Relaxed structures from a DFT study of Nb(NtBu)(NEt2)3 adsorbed on bare Cu(111)

They can include metastable forms and reference structures, such as a clean host or a free molecule. Learned potentials proposed many of the starting structures, and made any amorphous part.

A slab (C16Cu108H39N4Nb), relaxed in vdW-DF2 with the first 54 atoms held:
168
Lattice="13.7917 0 0 -6.8958 11.9439 0 0 0 31.629" pbc="T T F"
Cu 3.065 0 5.271
Cu 7.662 0 5.271
Cu 12.259 0 5.271
Cu 0.766 1.327 5.271
Cu 5.363 1.327 5.271
Cu 9.961 1.327 5.271
Cu -1.533 2.655 5.271
Cu 3.065 2.655 5.271
Cu 7.662 2.655 5.271
Cu 0.767 3.981 5.271
Cu 5.363 3.981 5.271
Cu 9.961 3.981 5.271
Cu -1.533 5.308 5.271
Cu 3.065 5.308 5.271
Cu 7.662 5.308 5.271
Cu -3.831 6.636 5.271
Cu 0.766 6.636 5.271
Cu 5.363 6.636 5.271
Cu -1.533 7.963 5.271
Cu 3.065 7.963 5.271
Cu 7.662 7.963 5.271
Cu -3.831 9.289 5.271
Cu 0.767 9.289 5.271
Cu 5.363 9.289 5.271
Cu -6.13 10.617 5.271
Cu -1.533 10.617 5.271
Cu 3.065 10.617 5.271
Cu 1.533 0 7.439
Cu 6.13 0 7.439
Cu 10.726 0 7.439
Cu -0.766 1.327 7.439
Cu 3.831 1.327 7.439
Cu 8.428 1.327 7.439
Cu 1.533 2.655 7.439
Cu 6.13 2.655 7.439
Cu 10.726 2.655 7.439
Cu -0.766 3.981 7.439
Cu 3.831 3.981 7.439
Cu 8.428 3.981 7.439
Cu -3.065 5.308 7.439
Cu 1.533 5.308 7.439
Cu 6.13 5.308 7.439
Cu -0.767 6.636 7.439
Cu 3.831 6.636 7.439
Cu 8.428 6.636 7.439
Cu -3.065 7.963 7.439
Cu 1.533 7.963 7.439
Cu 6.13 7.963 7.439
Cu -5.363 9.289 7.439
Cu -0.767 9.289 7.439
Cu 3.831 9.289 7.439
Cu -3.065 10.617 7.439
Cu 1.533 10.617 7.439
Cu 6.13 10.617 7.439
Cu 2.286 1.298 9.584
Cu 6.883 1.299 9.589
Cu 11.476 1.299 9.582
Cu -0.015 2.627 9.581
Cu 4.587 2.626 9.589
Cu 9.179 2.628 9.588
Cu 2.286 3.955 9.585
Cu 6.884 3.955 9.589
Cu 11.478 3.957 9.595
Cu -0.018 5.283 9.591
Cu 4.585 5.281 9.589
Cu 9.179 5.282 9.591
Cu -2.315 6.609 9.593
Cu 2.284 6.61 9.586
Cu 6.881 6.608 9.592
Cu -0.017 7.938 9.589
Cu 4.581 7.932 9.591
Cu 9.177 7.937 9.59
Cu -2.316 9.264 9.591
Cu 2.282 9.26 9.591
Cu 6.879 9.259 9.59
Cu -4.613 10.587 9.589
Cu -0.016 10.588 9.592
Cu 4.58 10.585 9.588
Cu -2.31 11.915 9.588
Cu 2.281 11.913 9.587
Cu 6.881 11.914 9.586
Cu 0.747 1.289 11.731
Cu 5.345 1.284 11.75
Cu 9.937 1.281 11.734
Cu 3.046 2.61 11.737
Cu 12.245 2.602 11.736
Cu 0.747 3.937 11.735
Cu 5.345 3.941 11.749
Cu 9.935 3.941 11.747
Cu 3.043 5.269 11.738
Cu 0.747 6.6 11.741
Cu 9.932 6.6 11.748
Cu 7.638 10.572 11.745
Cu -3.848 11.899 11.739
Cu 5.336 11.9 11.734
Cu 7.639 2.612 11.752
Cu -1.555 5.273 11.753
Cu 7.638 5.267 11.756
Cu 5.34 6.593 11.757
Cu -1.556 7.929 11.752
Cu 3.043 7.922 11.755
Cu 7.637 7.922 11.758
Cu -3.855 9.25 11.758
Cu 0.744 9.249 11.757
Cu 5.339 9.245 11.75
Cu -1.555 10.576 11.757
Cu 3.04 10.573 11.752
Cu 0.744 11.902 11.754
H -1.567 5.192 14.125
H 10.38 3.853 14.338
H 7.254 11.313 14.407
H 2.998 2.58 14.468
H 2.052 4.991 14.554
H 1.272 0.831 14.709
H 10.823 1.405 14.726
H 4.43 11.085 14.938
H 9.161 1.88 15.107
C -1.392 5.115 15.221
H 5.699 9.876 15.161
C -6.118 11.94 15.209
H 4.457 3.14 15.302
H -4.263 10.813 15.297
C 10.206 1.995 15.406
C 10.595 3.477 15.357
H -0.32 5.237 15.372
H 3.526 5.517 15.384
C 3.446 2.748 15.452
C 2.521 5.11 15.534
H -1.74 7.233 15.524
N -1.779 3.76 15.668
H -3.208 6.269 15.696
C 4.995 10.525 15.687
C -2.135 6.285 15.902
N -0.313 0.553 16.038
H 3.517 1.786 15.965
H 9.933 4.045 16.027
C -5.063 11.117 15.98
H 1.937 5.833 16.109
H 4.299 9.883 16.234
C 2.588 3.747 16.273
H 10.301 1.575 16.412
N 1.238 3.213 16.436
H -5.49 10.209 16.414
Nb -0.41 2.52 16.649
C 5.712 11.475 16.672
H -4.625 11.712 16.786
H -1.988 6.256 16.985
H 11.85 0.052 17.266
H 6.291 10.875 17.39
H 4.247 4.346 17.568
C 3.233 3.95 17.671
H 3.285 3 18.209
H 2.645 4.654 18.264
H 10.996 1.972 18.364
H 10.942 4.451 18.638
N -0.783 2.557 18.657
C 11.612 2.442 19.139
H 1.221 0.756 19.385
H 1.057 3.246 19.405
C 10.975 3.797 19.513
C 0.212 2.651 19.751
H 9.955 3.652 19.879
H 11.574 1.761 20.001
C 0.719 1.267 20.211
H -2.244 4.302 20.294
H -0.106 0.635 20.549
H -0.224 3.183 20.607
H 1.428 1.37 21.038

The free adsorbate (C16H39N4Nb), relaxed in rev-vdW-DF2:
60
C16H39N4Nb
Nb 0.08 0.028 0.068
C -0.908 -0.796 -3.755
C -1.342 -1.434 -2.423
C -2.86 -1.265 -2.232
C -0.979 -2.93 -2.424
N -0.645 -0.781 -1.343
H -1.159 0.274 -3.766
H 0.179 -0.895 -3.887
H -1.411 -1.283 -4.605
H -3.124 -0.197 -2.207
H -3.179 -1.722 -1.284
H -3.415 -1.742 -3.054
H 0.105 -3.059 -2.55
H -1.492 -3.455 -3.245
H -1.273 -3.396 -1.473
C -2.313 -2.587 1.772
C -2.123 -1.072 1.891
N -0.728 -0.642 1.803
C 0.066 -0.887 3.006
C -0.214 0.098 4.146
H -1.795 -3.127 2.578
H -1.912 -2.941 0.811
H -3.38 -2.851 1.826
H -2.572 -0.718 2.84
H -2.69 -0.573 1.088
H 1.135 -0.831 2.737
H -0.089 -1.922 3.37
H -1.265 0.058 4.466
H 0.002 1.13 3.833
H 0.409 -0.137 5.022
C 0.279 3.24 -2.199
C -0.848 2.675 -1.332
N -0.359 1.986 -0.14
C -0.151 2.864 1.012
C -1.442 3.182 1.771
H 0.906 3.946 -1.632
H 0.924 2.425 -2.559
H -0.126 3.776 -3.072
H -1.535 3.494 -1.041
H -1.442 1.965 -1.928
H 0.56 2.387 1.713
H 0.342 3.804 0.692
H -1.89 2.252 2.151
H -2.176 3.674 1.116
H -1.245 3.851 2.622
C 3.556 1.7 0.117
C 2.883 0.531 0.842
N 2.054 -0.307 -0.024
C 2.8 -1.235 -0.871
C 3.138 -2.544 -0.153
H 2.795 2.352 -0.333
H 4.219 1.345 -0.684
H 4.163 2.295 0.817
H 3.645 -0.089 1.355
H 2.254 0.94 1.659
H 2.19 -1.453 -1.76
H 3.732 -0.761 -1.234
H 3.731 -2.363 0.756
H 2.214 -3.063 0.141
H 3.72 -3.21 -0.808

The free adsorbate (C16H39N4Nb), relaxed in vdW-DF2:
60
C16H39N4Nb
Nb -0.012 0.09 0.086
C -0.836 -0.739 -3.752
C -1.443 -1.345 -2.457
C -2.971 -1.071 -2.411
C -1.183 -2.875 -2.42
N -0.813 -0.722 -1.302
H -1.014 0.338 -3.788
H 0.242 -0.909 -3.781
H -1.284 -1.195 -4.64
H -3.164 0.004 -2.417
H -3.404 -1.491 -1.5
H -3.471 -1.52 -3.273
H -0.11 -3.079 -2.438
H -1.645 -3.367 -3.281
H -1.599 -3.309 -1.508
C -1.531 -3.121 1.849
C -1.938 -1.632 1.904
N -0.793 -0.696 1.818
C -0.023 -0.558 3.076
C -0.739 0.254 4.179
H -0.866 -3.388 2.674
H -1.015 -3.336 0.911
H -2.416 -3.761 1.914
H -2.508 -1.446 2.824
H -2.612 -1.415 1.073
H 0.93 -0.065 2.848
H 0.248 -1.548 3.472
H -1.678 -0.216 4.477
H -0.962 1.265 3.832
H -0.105 0.324 5.067
C 0.384 3.382 -2.124
C -0.792 2.841 -1.283
N -0.354 2.107 -0.073
C -0.11 2.969 1.105
C -1.399 3.467 1.796
H 1.017 4.053 -1.538
H 1.004 2.558 -2.484
H 0.012 3.94 -2.988
H -1.451 3.673 -1.003
H -1.388 2.162 -1.897
H 0.48 2.404 1.84
H 0.515 3.829 0.825
H -2.012 2.618 2.106
H -1.993 4.09 1.126
H -1.153 4.063 2.679
C 3.68 1.573 -0.186
C 2.952 0.528 0.687
N 1.992 -0.313 -0.063
C 2.624 -1.413 -0.826
C 2.823 -2.692 0.017
H 2.957 2.255 -0.639
H 4.245 1.094 -0.988
H 4.38 2.156 0.418
H 3.689 -0.107 1.2
H 2.417 1.06 1.485
H 1.991 -1.645 -1.685
H 3.594 -1.087 -1.226
H 3.44 -2.495 0.897
H 1.858 -3.073 0.358
H 3.315 -3.47 -0.573
